Relaxed structures from a DFT study of an O vacancy holding one H in amorphous In-Ga-Zn oxide (In:Ga:Zn = 2:1:1)

They can include metastable forms and reference structures, such as a clean host or a free molecule. Learned potentials proposed many of the starting structures, and made any amorphous part.

A periodic cell (Ga18HIn36O98Zn18, charge -1), relaxed in HSE06:
171
Lattice="13.1053 0 0 0 13.1053 0 0 0 13.1053" pbc="T T T"
O 2.205 5.726 0.02
O 2.099 2.077 0.251
O 4.298 12.184 0.305
O 6.51 0.591 0.439
O 10.447 6.721 0.359
Zn 11.615 11.34 0.372
O 12.311 1.084 0.504
In 2.782 10.865 0.505
In 11.005 4.59 0.55
Ga 0.992 0.625 0.715
O 8.916 4.276 0.653
Ga 8.843 9.75 0.675
In 8.448 12.944 0.652
In 7.911 6.152 0.836
In 4.191 5.605 0.928
O 7.592 8.329 0.971
In 5.775 2.424 1.055
In 0.985 6.952 1.213
O 1.804 9.252 1.372
O 10.251 12.295 1.449
O 4.875 9.018 1.458
O 12.657 5.406 1.559
O 6.112 5.764 1.889
In 10.929 1.252 2.042
O 8.874 1.433 2.031
O 12.49 11.056 2.041
In 5.252 12.283 2.123
O 4.42 1.379 2.337
In 2.609 2.54 2.286
O 9.714 9.555 2.326
O 10.91 3.4 2.426
Ga 0.356 9.629 2.436
O 1.498 0.392 2.491
O 2.737 6.948 2.478
In 10.598 7.646 2.483
O 12.64 8.002 2.489
O 6.889 10.943 2.501
O 6.891 3.09 2.62
O 3.799 4.261 2.594
O 3.493 11.14 2.614
In 8.882 3.809 2.783
O 9.18 6.085 2.762
In 6.499 8.925 2.836
O 0.648 2.926 2.92
In 3.251 8.957 2.91
In 10.784 11.264 3.255
In 12.551 4.449 3.372
Zn 7.632 1.409 3.565
In 5.826 4.52 3.737
Zn 2.219 12.055 3.746
O 6.253 0.157 3.758
O 11.617 0.508 3.838
Zn 3.066 5.631 3.82
O 1.438 9.895 3.966
In 0.442 1.252 4.185
Ga 4.623 1.308 4.239
Zn 7.517 11.706 4.207
O 4.753 9.085 4.315
O 2.758 2.133 4.449
O 6.955 7.693 4.42
O 10.313 7.846 4.648
O 9.361 11.937 4.566
O 7.849 4.598 4.683
O 8.921 2.031 4.832
O 4.729 5.867 4.814
In 8.611 6.561 4.853
O 3.89 12.799 4.858
O 11.861 10.389 4.952
O 5.467 2.723 5.074
O 11.68 5.026 5.074
Zn 10.108 0.548 5.18
O 1.779 5.11 5.166
Ga 0.303 9.424 5.342
Zn 4.703 10.92 5.266
O 1.107 12.73 5.347
Ga 5.171 7.562 5.386
O 0.351 7.572 5.525
O 6.566 10.751 5.587
Ga 2.06 3.333 5.666
Zn 10.329 9.516 5.73
O 0.312 2.67 5.81
O 3.196 7.792 6.119
In 11.567 6.841 6.172
In 8.162 3.246 6.334
Ga 1.829 6.604 6.321
O 9.6 6.247 6.741
In 2.872 12.949 6.708
In 12.051 3.86 6.792
O 3.535 11 6.771
O 11.02 0.281 6.906
O 0.746 10.298 6.929
In 12.846 12.242 6.906
Zn 4.96 2.579 6.976
O 5.857 7.408 7.067
O 9.14 10.088 7.091
O 2.993 2.954 7.157
O 10.078 3.353 7.25
Ga 7.393 10.713 7.161
O 11.249 8.544 7.384
In 2.657 9.319 7.45
O 6.872 2.131 7.597
O 7.908 12.43 7.617
O 4.503 0.624 7.879
O 7.61 4.687 7.948
Zn 5.909 5.724 7.928
O 12.428 5.666 7.853
O 1.218 0.275 8.015
O 2.135 5.482 7.987
O 1.12 7.979 8.067
Zn 6.428 0.334 8.178
Zn 10.651 1.827 8.226
In 9.867 12.075 8.247
Ga 9.222 5.497 8.379
O 4.985 4.072 8.489
O 11.821 11.334 8.529
Zn 5.543 8.486 8.627
In 12.703 9.399 8.618
O 12.421 2.774 8.703
Ga 3.114 4.014 8.736
In 9.59 8.778 8.698
O 6.778 9.944 8.694
Ga 0.751 6.364 8.841
Ga 0.754 1.683 9.12
O 3.857 9.296 9.117
Zn 6.735 3.326 9.173
O 8.549 7.119 9.209
Zn 3.539 0.69 9.56
O 9.928 0.718 9.582
O 2.349 2.447 9.718
O 5.715 6.684 9.755
O 9.263 10.66 9.785
O 10.096 4.837 9.851
O 11.2 8.707 10.182
O 2.824 12.079 10.244
In 12.056 4.296 10.337
H 3.089 7.391 10.348
O 0.735 9.986 10.278
O 7.031 12.913 10.394
Ga 3.689 10.466 10.477
O 0.103 0.876 10.637
Ga 8.414 1.057 10.642
O 7.795 2.771 10.637
O 3.209 4.723 10.618
O 0.736 6.947 10.571
Ga 7.36 6.99 10.619
In 7.353 10.699 10.618
Ga 4.169 6.392 10.821
In 0.764 11.996 10.896
Zn 10.749 10.574 10.956
O 4.539 1.388 11.059
Ga 1.335 8.585 11.349
O 7.17 8.68 11.309
O 5.336 10.744 11.33
Zn 8.942 4.148 11.464
Zn 1.333 5.291 11.492
In 11.389 1.041 11.694
O 11.828 11.953 11.673
In 3.267 2.843 11.78
O 7.881 5.8 11.849
O 11.007 3.301 11.944
O 2.871 9.533 11.895
In 5.449 12.872 11.886
In 11.352 7.916 12.095
O 9.383 0.783 12.172
O 4.915 6.827 12.447
O 0.174 8.187 12.739
In 5.721 8.754 12.765
O 10.436 9.692 12.759
O 7.962 11.078 12.814
O 1.287 12.148 12.929
O 4.68 3.697 13.051

A periodic cell (Ga18In36O99Zn18), relaxed in r2SCAN:
171
Lattice="13.1053 0 0 0 13.1053 0 0 0 13.1053" pbc="T T T"
O 4.858 11.426 0.12
O 2.12 2.122 0.248
O 2.282 5.476 0.252
O 10.489 6.74 0.329
In 11.071 4.609 0.43
Zn 11.665 11.473 0.393
O 6.474 0.553 0.495
O 12.321 1.07 0.49
O 8.941 4.353 0.458
In 2.813 11.031 0.489
In 8.502 13.036 0.591
Ga 1.004 0.678 0.677
Ga 8.896 9.851 0.739
In 7.965 6.295 0.841
In 4.336 5.612 0.896
O 7.732 8.397 1.003
In 5.734 2.428 1.071
O 1.833 9.321 1.232
In 1.028 6.888 1.264
O 10.257 12.339 1.466
O 12.65 5.427 1.568
O 4.88 8.73 1.586
O 6.19 5.787 1.915
In 10.951 1.286 2.044
O 8.881 1.506 2.029
O 12.585 11.164 2.03
In 5.412 12.206 2.035
O 4.401 1.282 2.281
In 2.617 2.558 2.277
O 10.907 3.433 2.331
O 12.656 8.079 2.347
O 1.537 0.351 2.432
O 9.804 9.618 2.38
Ga 0.41 9.685 2.357
In 10.62 7.672 2.471
O 7.014 10.867 2.467
O 3.543 11.213 2.505
O 6.895 3.084 2.609
In 8.869 3.831 2.639
O 3.895 4.232 2.58
O 2.632 7.004 2.611
O 9.199 6.082 2.729
In 6.575 8.844 2.8
O 0.607 2.86 2.858
In 3.256 8.986 2.914
In 10.869 11.314 3.277
In 12.559 4.424 3.362
Zn 7.652 1.413 3.583
O 6.297 0.115 3.707
Zn 2.308 12.064 3.738
O 11.601 0.461 3.84
In 5.857 4.506 3.772
Zn 3.105 5.593 3.773
O 1.469 9.859 3.926
In 0.46 1.167 4.138
Ga 4.653 1.222 4.201
Zn 7.573 11.664 4.171
O 2.767 2.064 4.396
O 6.955 7.653 4.428
O 4.752 9.12 4.357
O 9.396 11.868 4.609
O 7.887 4.57 4.659
O 10.341 7.856 4.657
O 4.715 5.844 4.846
In 8.634 6.541 4.843
O 8.914 1.955 4.893
O 3.936 12.73 4.898
O 5.487 2.651 5.049
O 1.74 5.013 5.044
O 11.602 5.066 5.023
O 11.943 10.419 4.999
Zn 10.085 0.489 5.213
Ga 0.353 9.372 5.332
O 1.156 12.642 5.294
Ga 5.175 7.569 5.353
Zn 4.737 10.867 5.378
Ga 2.055 3.253 5.617
O 0.344 7.517 5.604
O 6.617 10.784 5.598
O 0.286 2.629 5.721
Zn 10.361 9.547 5.713
O 3.136 7.729 6.127
Ga 1.836 6.467 6.22
In 8.141 3.229 6.341
In 11.52 6.843 6.255
In 12.001 3.817 6.659
O 9.506 6.359 6.807
In 2.906 12.89 6.761
O 11.054 0.22 6.903
O 3.547 10.914 6.874
In 12.876 12.152 6.852
Zn 4.963 2.5 6.951
O 5.828 7.449 7.043
O 0.752 10.195 6.964
O 2.985 2.89 7.108
O 9.275 10.255 7.094
Ga 7.493 10.807 7.142
O 10.063 3.331 7.26
O 11.211 8.567 7.435
In 2.591 9.194 7.506
O 6.864 2.131 7.635
O 7.955 12.489 7.736
O 1.175 0.335 7.887
O 4.532 0.625 7.93
O 7.484 4.745 7.871
O 2.066 5.415 7.879
O 12.289 5.554 7.883
Zn 5.755 5.758 7.859
Zn 10.677 1.772 8.127
O 0.99 7.931 8.348
In 9.951 12.099 8.334
Zn 6.459 0.359 8.362
O 4.942 4.079 8.409
Ga 8.951 5.691 8.421
Zn 5.56 8.603 8.544
O 12.426 2.786 8.615
O 7.016 9.828 8.626
Ga 3.091 3.979 8.682
In 9.494 8.845 8.692
In 12.655 9.387 8.746
O 11.976 11.407 8.674
Ga 0.718 6.226 8.86
Ga 0.766 1.692 9.052
Zn 6.674 3.389 9.141
O 3.825 9.18 9.161
O 8.337 7.273 9.294
Zn 3.509 0.707 9.579
O 10.044 0.828 9.648
O 2.333 2.477 9.685
O 5.546 6.772 9.691
O 9.301 10.71 9.839
In 11.659 4.292 9.928
O 9.753 4.967 9.911
O 2.613 12.1 9.968
O 11.156 8.712 10.228
Ga 3.683 10.645 10.223
O 7.186 0.004 10.428
O 0.121 5.522 10.445
O 0.754 9.922 10.466
O 5.322 11.35 10.505
O 0.13 0.927 10.587
O 7.709 2.903 10.643
O 3.276 4.712 10.553
O 2.387 7.151 10.601
In 7.352 10.816 10.557
Ga 8.512 1.261 10.66
Ga 7.092 7.223 10.686
Ga 4.079 6.422 10.762
In 0.65 12.007 10.776
Zn 10.708 10.582 11.077
O 4.393 1.342 11.165
O 6.733 8.919 11.327
Ga 1.697 8.644 11.389
Zn 8.592 4.372 11.531
In 11.448 1.164 11.646
Zn 1.56 5.63 11.652
O 11.796 12.025 11.68
In 3.24 2.942 11.784
O 11.391 3.397 11.814
In 5.532 12.93 11.847
O 7.619 6.015 11.893
O 3.217 9.698 11.871
In 11.484 7.957 12.137
O 9.438 1.074 12.238
O 4.727 6.954 12.393
O 0.426 7.757 12.463
In 5.232 9.013 12.733
O 8.11 11.163 12.738
O 1.42 12.28 12.786
O 10.564 9.721 12.861
O 4.783 3.733 12.978

A periodic cell (Ga18HIn36O98Zn18, charge +1), relaxed in r2SCAN:
171
Lattice="13.1053 0 0 0 13.1053 0 0 0 13.1053" pbc="T T T"
O 4.892 11.373 0.066
O 2.164 2.095 0.215
O 2.384 5.539 0.229
O 8.982 4.391 0.406
In 11.12 4.667 0.429
O 10.555 6.785 0.354
In 2.79 10.976 0.421
O 12.371 1.059 0.542
Zn 11.823 11.614 0.461
In 8.564 0.006 0.647
O 6.491 0.518 0.567
Ga 1.055 0.645 0.644
In 4.465 5.541 0.791
In 8.03 6.332 0.811
Ga 8.988 9.838 0.893
O 7.754 8.424 1.01
In 5.684 2.395 1.081
O 1.829 9.272 1.216
In 1.081 6.912 1.269
O 12.749 5.404 1.56
O 4.899 8.68 1.605
O 10.33 12.4 1.55
O 6.258 5.744 1.879
In 5.416 12.175 2.015
In 11.018 1.332 2.115
O 8.937 1.557 2.108
O 12.656 11.187 2.103
O 4.374 1.23 2.273
In 2.596 2.504 2.273
O 10.933 3.479 2.324
O 1.555 0.331 2.42
O 12.677 8.073 2.364
Ga 0.435 9.669 2.371
O 7.029 10.84 2.45
O 3.536 11.178 2.433
In 8.867 3.833 2.537
O 3.94 4.16 2.476
In 10.656 7.654 2.494
O 9.839 9.603 2.519
O 6.896 3.054 2.58
O 9.212 6.08 2.727
O 2.525 7.047 2.751
In 6.59 8.822 2.818
O 0.589 2.809 2.862
In 3.277 8.978 2.92
In 10.918 11.336 3.322
In 12.611 4.43 3.369
Zn 7.639 1.433 3.61
Zn 3.131 5.515 3.634
O 6.299 0.094 3.684
Zn 2.301 12.023 3.69
In 5.889 4.47 3.75
O 11.593 0.457 3.927
O 1.486 9.844 3.954
Zn 7.617 11.679 4.117
In 0.475 1.123 4.158
Ga 4.647 1.17 4.186
O 2.75 2.009 4.405
O 6.961 7.61 4.43
O 4.783 9.109 4.374
O 7.917 4.513 4.645
O 10.337 7.847 4.694
O 9.418 11.747 4.696
O 4.693 5.795 4.761
In 8.644 6.497 4.844
O 1.729 4.961 4.915
O 3.924 12.664 4.859
O 8.812 1.766 5.048
O 5.46 2.625 5.014
O 11.629 5.064 5.03
O 11.947 10.421 5.041
Zn 10.076 0.392 5.304
Ga 5.174 7.496 5.308
Ga 0.325 9.354 5.332
O 1.142 12.569 5.294
Zn 4.77 10.853 5.383
Ga 2.03 3.231 5.591
O 6.653 10.9 5.599
O 0.27 2.611 5.715
O 0.379 7.511 5.719
Zn 10.34 9.572 5.736
Ga 1.887 6.397 6.08
O 3.174 7.677 6.085
In 11.493 6.836 6.252
In 8.14 3.207 6.355
In 11.969 3.777 6.651
In 2.852 12.842 6.706
O 9.482 6.337 6.834
Zn 4.903 2.549 6.91
O 3.579 10.877 6.9
In 12.874 12.111 6.904
O 11.019 0.098 7.014
O 5.812 7.27 6.991
O 0.725 10.14 6.996
O 2.969 2.959 7.088
Ga 7.561 10.754 7.106
O 9.331 10.235 7.22
O 10.058 3.259 7.261
O 11.291 8.576 7.431
In 2.547 9.171 7.354
O 6.798 2.094 7.581
O 1.151 0.382 7.835
O 4.441 0.618 7.834
O 2.046 5.426 7.771
O 7.455 4.671 7.909
O 12.231 5.545 7.872
Zn 5.708 5.657 7.932
Zn 6.332 0.276 7.965
O 7.85 12.314 8.09
Zn 10.669 1.724 8.175
Ga 8.881 5.687 8.446
O 4.905 4.008 8.499
Zn 5.621 8.431 8.451
O 6.879 9.776 8.484
In 10.013 12.004 8.518
O 12.404 2.78 8.629
Ga 3.042 4.009 8.681
Ga 0.662 6.195 8.724
O 1.188 7.938 8.655
In 9.627 8.723 8.794
O 12.114 11.385 8.826
In 12.685 9.309 8.874
Ga 0.751 1.685 9.069
O 3.796 9.203 9.118
Zn 6.653 3.27 9.156
O 8.225 7.281 9.263
Zn 3.489 0.637 9.55
H 3.433 8.451 9.65
O 10.031 0.773 9.694
O 2.329 2.497 9.681
O 5.414 6.831 9.71
In 11.649 4.334 9.92
O 9.717 4.94 9.908
O 9.308 10.56 9.944
O 2.455 12.074 9.883
O 11.243 8.298 10.132
In 7.225 10.879 10.226
O 0.242 5.439 10.336
Ga 3.615 10.75 10.271
O 5.224 11.55 10.294
O 3.139 4.849 10.549
O 0.123 0.894 10.591
O 0.744 9.807 10.632
O 7.692 2.844 10.665
Ga 6.996 7.269 10.702
In 0.456 11.913 10.715
Ga 8.548 1.233 10.756
Ga 3.875 6.596 10.84
O 7.386 12.938 10.84
O 4.379 1.293 11.119
O 6.688 9.033 11.248
Ga 1.823 8.414 11.262
Zn 8.542 4.383 11.509
Zn 10.063 10.987 11.632
In 11.505 1.246 11.712
In 3.253 2.932 11.718
Zn 1.461 5.547 11.728
O 11.648 12.099 11.737
O 11.515 3.462 11.827
O 3.283 9.686 11.815
O 7.61 6.062 11.873
In 5.567 12.938 11.87
In 11.563 8.034 12.13
O 9.509 1.21 12.333
O 4.81 6.983 12.383
O 0.521 7.53 12.357
In 5.308 9.058 12.774
O 8.426 11.189 12.847
O 1.351 12.213 12.757
O 4.847 3.681 12.87
O 10.677 9.702 12.99

A periodic cell (Ga18HIn36O98Zn18, charge +1), relaxed in HSE06:
171
Lattice="13.1053 0 0 0 13.1053 0 0 0 13.1053" pbc="T T T"
O 4.868 11.395 0.076
O 2.156 2.108 0.233
O 2.383 5.554 0.228
O 10.585 6.781 0.343
O 8.987 4.406 0.388
In 11.119 4.672 0.415
In 2.787 10.99 0.44
Zn 11.792 11.569 0.476
In 8.572 0.008 0.646
O 6.497 0.508 0.568
O 12.372 1.094 0.558
Ga 1.048 0.658 0.667
In 4.456 5.511 0.781
In 8.008 6.321 0.8
Ga 9.006 9.82 0.884
O 7.789 8.402 1.03
In 5.682 2.366 1.087
O 1.833 9.296 1.225
In 1.076 6.896 1.272
O 12.752 5.383 1.544
O 4.907 8.713 1.592
O 10.33 12.408 1.563
O 6.248 5.734 1.854
In 5.42 12.154 2.016
In 11.009 1.323 2.121
O 8.937 1.562 2.097
O 12.641 11.161 2.112
O 4.357 1.242 2.267
In 2.592 2.521 2.287
O 10.919 3.475 2.3
O 12.672 8.058 2.345
O 1.536 0.347 2.442
Ga 0.433 9.653 2.38
O 3.536 11.185 2.442
In 8.861 3.832 2.495
O 3.924 4.176 2.481
In 10.654 7.647 2.488
O 9.861 9.591 2.502
O 7.007 10.827 2.476
O 6.898 3.066 2.556
O 9.215 6.069 2.706
O 2.521 7.064 2.738
In 6.593 8.815 2.796
O 0.605 2.832 2.905
In 3.279 8.983 2.908
In 12.573 4.422 3.339
In 10.909 11.319 3.323
Zn 7.632 1.449 3.61
Zn 3.134 5.545 3.645
O 6.29 0.103 3.657
In 5.883 4.462 3.734
Zn 2.296 12.04 3.693
O 11.602 0.487 3.925
O 1.482 9.829 3.955
Zn 7.598 11.678 4.135
In 0.474 1.14 4.179
Ga 4.638 1.171 4.17
O 2.748 2.014 4.411
O 6.982 7.632 4.417
O 4.774 9.098 4.367
O 7.911 4.51 4.631
O 4.726 5.815 4.732
O 10.334 7.808 4.684
O 9.414 11.767 4.667
In 8.642 6.485 4.818
O 3.918 12.673 4.859
O 5.445 2.629 4.986
O 1.775 4.973 4.953
O 11.669 5.049 5.029
O 11.922 10.357 4.995
O 8.792 1.751 5.061
Zn 10.086 0.394 5.296
Ga 5.2 7.502 5.296
Ga 0.315 9.344 5.325
O 1.131 12.587 5.319
Zn 4.756 10.842 5.384
Ga 2.04 3.238 5.597
O 6.634 10.937 5.632
O 0.373 7.507 5.733
O 0.291 2.607 5.75
Zn 10.351 9.529 5.758
Ga 1.887 6.402 6.114
O 3.167 7.681 6.118
In 11.493 6.818 6.245
In 8.171 3.222 6.343
In 11.986 3.775 6.653
In 2.859 12.848 6.697
O 9.489 6.296 6.801
Zn 4.906 2.572 6.893
O 3.542 10.88 6.885
O 11.034 0.079 7.011
O 5.808 7.283 6.986
O 0.7 10.144 6.984
In 12.9 12.132 6.95
O 2.982 2.977 7.094
Ga 7.558 10.743 7.12
O 10.085 3.232 7.231
O 9.323 10.217 7.224
In 2.52 9.181 7.349
O 11.276 8.544 7.449
O 6.8 2.119 7.542
O 4.445 0.611 7.822
O 2.047 5.433 7.808
Zn 6.352 0.297 7.896
O 1.178 0.384 7.86
O 7.475 4.679 7.905
O 12.241 5.535 7.859
Zn 5.732 5.67 7.936
O 7.852 12.312 8.08
Zn 10.69 1.708 8.172
Ga 8.897 5.699 8.431
Zn 5.591 8.442 8.443
O 4.912 4.027 8.504
O 6.855 9.784 8.495
In 10.006 12 8.503
O 12.409 2.779 8.646
O 1.162 7.945 8.638
Ga 3.052 4.011 8.692
Ga 0.651 6.202 8.732
In 9.641 8.738 8.819
O 12.099 11.373 8.822
In 12.68 9.315 8.874
Ga 0.757 1.685 9.089
Zn 6.668 3.271 9.133
O 3.766 9.215 9.114
O 8.249 7.293 9.26
Zn 3.505 0.63 9.545
H 3.413 8.461 9.636
O 10.008 0.752 9.667
O 2.331 2.501 9.694
O 5.419 6.849 9.718
In 11.657 4.324 9.926
O 9.738 4.945 9.884
O 9.291 10.572 9.94
O 2.455 12.082 9.92
O 11.248 8.34 10.153
In 7.211 10.877 10.225
O 0.216 5.463 10.346
Ga 3.603 10.749 10.284
O 5.217 11.53 10.326
O 0.104 0.883 10.591
O 7.713 2.831 10.641
O 3.146 4.835 10.571
O 0.765 9.819 10.616
Ga 8.549 1.212 10.745
Ga 7.009 7.285 10.694
Ga 3.881 6.587 10.843
In 0.467 11.915 10.754
O 7.382 12.92 10.859
O 4.377 1.277 11.131
Ga 1.82 8.422 11.275
O 6.684 9.035 11.269
Zn 8.544 4.386 11.482
Zn 10.062 10.996 11.624
In 11.515 1.241 11.74
In 3.258 2.907 11.729
Zn 1.472 5.558 11.714
O 11.505 3.46 11.825
O 3.28 9.688 11.829
O 11.661 12.097 11.756
O 7.621 6.074 11.858
In 5.565 12.93 11.878
In 11.574 8.033 12.136
O 9.517 1.18 12.315
O 4.801 6.967 12.39
O 0.522 7.555 12.373
In 5.262 9.041 12.752
O 1.363 12.231 12.781
O 4.837 3.648 12.889
O 8.448 11.19 12.874
O 10.683 9.698 12.974

A periodic cell (Ga18HIn36O98Zn18, charge +1), relaxed in r2SCAN:
171
Lattice="13.1053 0 0 0 13.1053 0 0 0 13.1053" pbc="T T T"
O 2.45 5.653 0.136
O 5.028 11.294 0.078
O 2.061 2.089 0.245
O 8.97 4.349 0.419
O 10.463 6.747 0.404
In 2.909 11.109 0.38
O 6.45 0.548 0.547
In 11.093 4.611 0.476
Zn 11.755 11.687 0.466
O 12.304 0.975 0.576
In 4.511 5.63 0.575
In 8.529 0.043 0.662
Ga 0.998 0.612 0.68
In 8.061 6.336 0.803
O 1.681 9.396 0.877
In 5.611 2.434 1.044
O 7.663 8.477 0.988
Ga 8.951 9.887 0.955
In 0.999 6.723 1.26
O 10.259 12.378 1.602
O 12.67 5.318 1.661
O 4.93 8.651 1.674
O 6.235 5.715 1.761
In 5.448 12.196 2.018
O 8.892 1.554 2.134
O 12.597 11.155 2.072
In 10.972 1.304 2.172
Ga 0.397 9.634 2.232
O 4.347 1.202 2.252
In 2.574 2.509 2.261
O 12.656 8.041 2.286
O 1.539 0.259 2.425
O 10.884 3.436 2.391
O 3.917 4.162 2.394
O 3.552 11.152 2.397
In 8.82 3.821 2.55
In 10.647 7.623 2.534
O 7.046 10.833 2.457
O 6.842 3.049 2.551
O 9.795 9.563 2.565
O 9.163 6.079 2.75
O 2.398 7.133 2.734
O 0.547 2.732 2.828
In 6.584 8.851 2.949
In 3.298 8.981 2.906
In 10.911 11.302 3.353
In 12.58 4.319 3.464
Zn 3.103 5.561 3.485
Zn 7.569 1.462 3.628
O 6.273 0.077 3.704
In 5.832 4.476 3.694
Zn 2.286 11.966 3.676
O 1.476 9.827 3.802
O 11.592 0.418 3.958
Zn 7.63 11.71 4.12
In 0.482 1.073 4.167
Ga 4.59 1.134 4.178
O 2.72 1.977 4.363
O 4.764 9.096 4.405
O 6.943 7.559 4.47
O 7.865 4.492 4.631
O 4.629 5.817 4.666
O 10.346 7.811 4.718
O 9.417 11.753 4.713
O 1.745 4.957 4.835
In 8.639 6.463 4.886
O 3.898 12.608 4.875
O 8.783 1.741 5.044
O 5.427 2.596 4.97
O 11.606 5.045 5.082
O 12.002 10.401 5.058
Zn 10.07 0.392 5.333
Ga 5.112 7.468 5.338
Ga 0.419 9.33 5.299
O 1.143 12.508 5.283
Zn 4.764 10.813 5.445
Ga 2.024 3.235 5.527
O 0.246 2.657 5.647
O 6.663 10.84 5.553
O 0.382 7.482 5.662
Zn 10.418 9.52 5.774
Ga 1.897 6.382 6.027
O 3.155 7.687 6.109
In 8.133 3.193 6.346
In 11.515 6.818 6.289
In 11.968 3.77 6.707
In 2.822 12.735 6.741
Zn 4.911 2.492 6.869
O 9.501 6.283 6.854
In 12.851 12.002 6.869
O 11.022 0.073 7.032
O 2.962 2.876 7.004
O 5.798 7.228 6.989
O 0.814 10.099 6.954
Ga 7.594 10.695 7.045
O 3.631 10.802 7.005
O 10.045 3.22 7.239
O 9.377 10.254 7.198
O 6.791 2.036 7.549
O 11.269 8.55 7.461
In 2.587 9.09 7.552
O 2.065 5.375 7.714
O 1.091 0.321 7.8
O 4.41 0.571 7.84
O 7.477 4.631 7.922
O 12.259 5.535 7.919
Zn 6.294 0.226 7.954
Zn 5.732 5.645 7.986
O 7.784 12.226 8.107
Zn 10.654 1.719 8.198
O 4.903 3.957 8.437
Zn 5.571 8.435 8.423
O 7.011 9.62 8.408
Ga 8.932 5.613 8.479
In 10.024 11.98 8.521
O 12.392 2.775 8.647
Ga 3.026 3.883 8.58
Ga 0.729 6.168 8.728
O 1.117 7.938 8.656
In 9.539 8.7 8.78
O 12.124 11.318 8.816
Ga 0.709 1.626 9.029
In 12.621 9.238 8.972
Zn 6.657 3.221 9.117
O 8.253 7.181 9.295
O 3.851 8.976 9.303
Zn 3.442 0.489 9.553
O 2.309 2.382 9.61
O 10.004 0.748 9.69
O 5.433 6.809 9.707
O 2.388 11.91 9.795
O 9.795 4.843 9.92
O 9.312 10.558 9.935
In 11.786 4.38 10.009
O 11.141 8.191 10.13
In 7.204 10.877 10.085
Ga 3.608 10.61 10.193
O 0.475 5.372 10.35
O 5.191 11.5 10.265
O 3.25 4.583 10.474
H 4.182 4.856 10.503
O 0.085 0.892 10.586
Ga 8.527 1.228 10.745
O 7.662 2.834 10.659
Ga 6.98 7.25 10.708
Ga 3.861 7.434 10.709
In 0.396 11.929 10.702
O 7.372 12.925 10.788
O 0.38 9.847 10.903
O 4.221 1.109 11.197
O 6.833 9.063 11.203
Zn 1.914 6.122 11.437
Zn 8.562 4.363 11.5
In 11.47 1.25 11.726
In 3.127 2.785 11.717
Zn 9.975 11.001 11.658
O 11.562 12.132 11.739
O 3.154 9.743 11.815
In 5.596 12.878 11.847
O 11.535 3.444 11.873
O 7.62 6.039 11.88
In 11.398 8.007 12.137
Ga 1.462 8.929 12.053
O 9.467 1.23 12.334
O 4.936 7.265 12.279
O 0.351 7.488 12.449
O 1.389 12.256 12.722
O 4.767 3.66 12.772
O 8.358 11.221 12.901
In 5.749 9.12 12.968
O 10.576 9.696 13.002
